Relaxed structures from a DFT study of the Σ83 (119)[1-10] symmetric tilt grain boundary in diamond-cubic Si

They can include metastable forms and reference structures, such as a clean host or a free molecule. Learned potentials proposed many of the starting structures, and made any amorphous part.

The cleaved cell (Si208), relaxed in r2SCAN with forces of up to 0.11 eV/Å left:
208
Lattice="7.6993 0 0 -1.9248 17.536 0 0 0 44.4141" pbc="T T F"
Si 1.74 3.763 6.632
Si -1.854 17.496 6.631
Si 3.592 2.432 6.858
Si 3.777 0.122 7.321
Si 0.032 2.284 7.306
Si 5.615 3.311 7.413
Si 5.711 7.823 7.734
Si 3.955 16.88 7.912
Si -0.164 16.817 8.221
Si 1.886 5.294 8.501
Si 1.869 7.719 8.509
Si 5.695 5.429 8.554
Si 0.753 12.683 8.667
Si 5.088 1.444 9.021
Si 2.974 12.79 9.047
Si -0.149 8.71 9.067
Si 3.91 8.655 9.121
Si 0.084 14.802 9.452
Si 3.824 14.976 9.471
Si 7.42 2.033 9.619
Si -0.053 5.249 9.856
Si 3.788 5.165 9.892
Si 1.374 0.568 10.142
Si 3.825 10.845 10.112
Si 0.084 10.879 10.064
Si 3.509 1.381 10.712
Si 5.822 14.893 10.795
Si 1.938 15.121 10.92
Si 3.816 7.206 11.002
Si 0.031 7.28 10.954
Si -0.111 3.543 11.41
Si 5.811 11.131 11.406
Si 3.73 3.52 11.557
Si 1.935 11.07 11.556
Si -1.633 16.974 11.909
Si 2.05 17.144 12.137
Si 1.915 7.416 12.327
Si 5.783 7.417 12.26
Si 5.793 13.241 12.464
Si 1.949 13.288 12.48
Si 1.797 3.658 12.832
Si 5.715 3.673 12.794
Si 5.796 9.533 13.206
Si 4.096 17.405 13.225
Si 1.941 9.506 13.334
Si 0.106 17.285 13.45
Si 0.014 13.498 13.847
Si 3.891 13.51 13.835
Si 1.87 5.727 13.949
Si 5.774 5.734 13.903
Si 1.925 1.922 14.417
Si 5.839 1.941 14.368
Si -0.012 9.698 14.616
Si 3.899 9.705 14.606
Si 3.985 15.67 14.838
Si 0.046 15.581 14.995
Si 3.852 5.924 15.228
Si -0.036 5.948 15.283
Si -0.001 11.835 15.54
Si 3.899 11.845 15.533
Si 3.897 2.155 15.71
Si 0.012 2.173 15.763
Si 2.039 15.911 16.162
Si -0.029 8.041 16.334
Si 3.892 8.013 16.294
Si 5.816 15.833 16.317
Si 1.954 12.049 16.812
Si 3.916 4.239 16.864
Si 0.017 4.251 16.903
Si 5.796 12.004 16.925
Si 0.014 0.448 17.339
Si 3.884 0.453 17.316
Si 1.951 8.173 17.616
Si 5.768 8.236 17.736
Si 2.006 14.21 17.722
Si 5.797 14.103 17.923
Si 1.98 4.421 18.2
Si 5.811 4.502 18.279
Si 1.963 10.347 18.451
Si 1.948 0.677 18.656
Si 5.796 0.684 18.68
Si 5.767 10.391 18.7
Si 0.111 14.372 19.074
Si 3.825 14.334 19.157
Si 1.957 6.476 19.337
Si 5.796 6.591 19.473
Si 1.999 2.743 19.845
Si 5.838 2.767 19.849
Si 0.116 10.531 19.877
Si 3.755 10.606 19.96
Si 0.023 16.438 20.159
Si 3.872 16.425 20.174
Si 0.688 12.678 20.58
Si 3.097 12.745 20.728
Si 0.092 6.726 20.811
Si 3.808 6.745 20.814
Si 0.073 2.944 21.207
Si 3.932 2.966 21.219
Si 0.705 8.927 21.542
Si 3.169 8.936 21.549
Si 1.943 16.611 21.453
Si 5.796 16.551 21.492
Si 0.045 4.972 22.522
Si 3.855 4.996 22.515
Si 0.119 1.059 22.614
Si 3.999 1.085 22.625
Si -0.101 13.418 22.602
Si 3.577 13.617 22.854
Si 5.662 14.692 22.949
Si 1.594 14.972 23.088
Si 0.076 9.49 23.76
Si 3.79 9.51 23.757
Si 2.069 0.982 23.908
Si 5.785 4.958 23.927
Si 5.935 1.071 23.985
Si 1.951 4.886 23.982
Si 0.049 11.835 24.299
Si 3.84 11.848 24.334
Si 0.561 16.348 24.749
Si 5.776 8.721 24.79
Si 1.938 8.752 25.004
Si -1.605 15.438 25.149
Si 1.952 2.861 25.304
Si 5.784 2.995 25.259
Si 5.806 12.062 25.599
Si 1.947 12.215 25.648
Si 5.772 6.563 25.694
Si 4.45 16.993 25.656
Si 1.938 6.533 25.754
Si 2.264 16.282 26.327
Si -0.019 2.75 26.619
Si 3.878 2.658 26.646
Si 5.776 10.069 26.707
Si 1.926 10.212 26.813
Si 5.866 13.932 26.951
Si 3.866 6.349 27.144
Si -0.012 6.38 27.112
Si 2.024 14.069 27.108
Si 7.428 0.59 27.519
Si 3.789 0.544 27.764
Si -0.018 10.01 28.04
Si 3.876 10.011 28.053
Si 3.852 4.302 28.317
Si -0.017 4.353 28.29
Si 0.044 13.883 28.355
Si 3.959 13.88 28.386
Si 1.727 0.241 28.846
Si -0.001 7.886 28.958
Si 3.852 7.886 28.993
Si 5.709 0.338 29.097
Si 0.021 11.821 29.507
Si 1.888 4.086 29.628
Si 3.93 11.808 29.552
Si 5.783 4.087 29.662
Si -0.035 15.658 29.896
Si 3.865 15.655 29.957
Si 1.904 7.697 30.328
Si 5.795 7.706 30.333
Si 1.796 1.929 30.558
Si 5.753 1.994 30.728
Si 1.946 11.596 30.822
Si 5.845 11.607 30.879
Si 1.893 15.42 31.236
Si 5.791 15.443 31.285
Si 1.892 5.618 31.423
Si 5.788 5.634 31.441
Si 3.74 1.714 31.884
Si 1.896 9.487 31.894
Si 5.836 9.483 31.911
Si -0.025 1.776 32.066
Si 1.919 13.344 32.379
Si 5.842 13.37 32.408
Si 3.831 5.365 32.722
Si 1.839 17.135 32.839
Si -0.004 5.439 32.852
Si 5.737 17.13 32.913
Si 3.859 9.291 33.152
Si 0.011 9.291 33.362
Si 3.886 13.152 33.639
Si 3.778 3.205 33.714
Si 0.039 13.103 33.786
Si -0.01 3.307 33.911
Si 3.758 16.924 34.137
Si 3.823 7.188 34.209
Si -0.046 16.881 34.225
Si 0.032 7.187 34.492
Si 3.86 11.066 34.693
Si 0.002 11.061 34.98
Si 1.96 3.008 35.228
Si 5.687 2.954 35.152
Si 3.821 14.86 35.223
Si 0.021 14.832 35.342
Si 5.678 7.053 35.69
Si 2.053 7.071 35.76
Si 5.641 0.736 36.099
Si 2.046 0.764 36.126
Si 4.812 4.906 36.173
Si 2.044 10.964 36.193
Si 5.675 11.153 36.254
Si 2.601 4.885 36.56
Si 5.734 14.959 36.578
Si 4.781 9.019 36.688
Si 1.927 15.139 36.688
Si 5.771 17.346 36.738
Si 2.843 13.046 37.135
Si 2.576 8.882 37.261
Si 1.938 17.48 37.499
Si 5.09 12.949 37.783

The cleaved cell (Si208), relaxed in r2SCAN with forces of up to 0.14 eV/Å left:
208
Lattice="7.6993 0 0 -1.9248 17.536 0 0 0 44.4141" pbc="T T F"
Si 5.746 8.032 6.637
Si -0.058 4.349 6.816
Si -0.713 16.654 6.824
Si 4.465 12.59 7.389
Si 1.805 5.611 7.536
Si 5.873 5.781 7.47
Si 1.859 7.961 7.499
Si 4.712 16.581 7.459
Si 5.574 0.998 7.912
Si -0.202 8.856 8.023
Si -1.012 12.801 8.023
Si 3.955 8.743 8.057
Si 7.432 2.382 8.286
Si -0.111 14.897 8.331
Si 3.91 14.646 8.44
Si 1.265 0.633 8.628
Si 3.875 5.1 8.584
Si 3.924 10.929 9.018
Si -0.052 5.408 9.059
Si -0.055 10.948 9.085
Si 3.604 1.22 9.202
Si 1.897 14.966 9.656
Si 3.811 7.143 9.792
Si -0.03 7.508 9.929
Si 5.786 14.976 9.885
Si 3.791 3.361 10.191
Si -0.103 3.511 10.345
Si 1.951 11.164 10.342
Si 5.747 11.075 10.512
Si -1.658 17.201 10.673
Si 2.029 17.072 10.799
Si 1.939 7.419 11.167
Si 5.704 7.407 11.175
Si 1.908 13.298 11.367
Si 5.758 13.244 11.465
Si 1.899 3.602 11.591
Si 5.67 3.607 11.622
Si 4.038 17.394 12.002
Si 1.956 9.54 12.121
Si 5.752 9.474 12.23
Si 0.12 17.318 12.182
Si 1.891 5.682 12.747
Si 5.737 5.672 12.748
Si 0.001 13.485 12.764
Si 3.832 13.521 12.755
Si 1.971 1.912 13.231
Si 5.78 1.892 13.206
Si 0.023 9.661 13.485
Si 3.833 9.714 13.526
Si 3.938 15.7 13.674
Si 0.023 15.625 13.781
Si -0.034 5.887 14.088
Si 3.833 5.902 14.084
Si -0.008 11.8 14.426
Si 3.852 11.851 14.439
Si 0.009 2.144 14.544
Si 3.884 2.152 14.585
Si 1.995 15.932 14.995
Si 5.795 15.848 15.124
Si -0.01 7.983 15.172
Si 3.85 7.986 15.166
Si 0.007 4.21 15.725
Si 3.898 4.23 15.729
Si 1.921 12.034 15.718
Si 5.777 11.988 15.79
Si 0.002 0.448 16.16
Si 3.86 0.449 16.18
Si 1.929 8.127 16.501
Si 5.764 8.214 16.564
Si 1.965 14.222 16.559
Si 5.781 14.11 16.738
Si 1.955 4.397 17.051
Si 5.807 4.486 17.119
Si 1.937 10.31 17.325
Si 1.92 0.668 17.505
Si 5.789 0.678 17.517
Si 5.751 10.364 17.553
Si 0.079 14.372 17.918
Si 3.803 14.336 17.975
Si 1.932 6.443 18.211
Si 5.786 6.576 18.315
Si 1.978 2.727 18.698
Si 5.826 2.754 18.694
Si 0.093 10.508 18.745
Si 3.738 10.579 18.817
Si -0.005 16.43 19.007
Si 3.861 16.416 19.01
Si 0.669 12.667 19.413
Si 3.084 12.737 19.55
Si 0.068 6.712 19.676
Si 3.797 6.725 19.666
Si 0.055 2.929 20.06
Si 3.917 2.951 20.062
Si 5.775 16.534 20.345
Si 1.926 16.601 20.283
Si 0.686 8.912 20.415
Si 3.154 8.918 20.413
Si 0.026 4.953 21.376
Si 3.843 4.976 21.362
Si -0.114 13.407 21.439
Si 0.101 1.041 21.463
Si 3.982 1.067 21.464
Si 3.558 13.606 21.681
Si 5.646 14.674 21.801
Si 1.58 14.961 21.919
Si 0.062 9.494 22.631
Si 3.774 9.507 22.62
Si 2.055 0.957 22.751
Si 5.914 1.046 22.827
Si 1.937 4.869 22.828
Si 5.768 4.938 22.778
Si 0.034 11.846 23.156
Si 3.818 11.853 23.181
Si 0.548 16.321 23.594
Si 5.76 8.724 23.657
Si 1.925 8.754 23.874
Si -1.618 15.411 24.01
Si 1.935 2.836 24.145
Si 5.764 2.967 24.102
Si 5.783 12.081 24.444
Si 5.76 6.554 24.534
Si 1.932 12.229 24.505
Si 4.428 16.963 24.494
Si 1.927 6.522 24.595
Si 2.249 16.249 25.174
Si 3.859 2.627 25.487
Si -0.038 2.713 25.456
Si 5.754 10.098 25.56
Si 1.911 10.234 25.671
Si 5.844 13.924 25.84
Si -0.023 6.361 25.949
Si 3.857 6.339 25.98
Si 2.007 14.055 26.004
Si 7.402 0.549 26.36
Si 3.77 0.506 26.605
Si -0.039 10.036 26.887
Si 3.861 10.05 26.914
Si -0.034 4.323 27.115
Si 3.841 4.281 27.144
Si 0.022 13.858 27.254
Si 3.94 13.876 27.3
Si 1.702 0.181 27.669
Si -0.009 7.905 27.76
Si 3.851 7.912 27.796
Si 5.686 0.294 27.947
Si 1.875 4.054 28.443
Si 0.008 11.795 28.418
Si 5.767 4.048 28.49
Si 3.917 11.806 28.477
Si -0.082 15.629 28.797
Si 3.822 15.643 28.894
Si 1.903 7.74 29.107
Si 5.792 7.73 29.127
Si 1.777 1.874 29.348
Si 5.731 1.947 29.57
Si 1.929 11.586 29.758
Si 5.84 11.588 29.81
Si 1.878 5.671 30.156
Si 5.78 5.663 30.197
Si 1.826 15.412 30.174
Si 5.76 15.421 30.225
Si 3.696 1.637 30.695
Si 1.919 9.436 30.778
Si 5.847 9.428 30.787
Si -0.015 1.724 30.868
Si 1.849 13.337 31.328
Si 3.808 5.425 31.431
Si 5.806 13.345 31.365
Si 0.002 5.512 31.565
Si 1.757 17.107 31.81
Si 5.726 17.118 31.857
Si 3.887 9.203 32.054
Si 0.036 9.238 32.238
Si 3.745 3.28 32.332
Si 0.05 3.402 32.54
Si 3.822 13.128 32.573
Si -0.012 13.135 32.801
Si 3.717 16.891 33.047
Si 3.904 7.074 33.094
Si 0.051 7.105 33.346
Si -0.112 16.917 33.293
Si 5.691 3.124 33.587
Si 3.887 10.999 33.572
Si 1.986 3.146 33.887
Si -0.026 10.997 33.865
Si 3.775 14.837 34.168
Si -0.05 14.852 34.464
Si 5.573 1.052 34.631
Si 2.087 6.824 34.594
Si 5.731 6.89 34.598
Si 1.758 1.078 34.965
Si 2.023 10.837 35.058
Si 5.653 10.876 35.13
Si 5.301 4.603 35.351
Si 2.818 4.7 35.515
Si 2.966 8.752 35.558
Si 5.601 14.705 35.672
Si 1.965 14.828 35.741
Si 5.177 8.715 36.023
Si 2.925 12.734 36.111
Si 3.785 0.865 36.156
Si 7.377 1.27 36.165
Si 5.132 12.608 36.726
Si 4.658 16.672 36.659
Si 6.582 3.431 37.207
Si 4.275 2.947 37.252
Si 2.456 16.454 37.422
Si 2.321 4.158 37.777
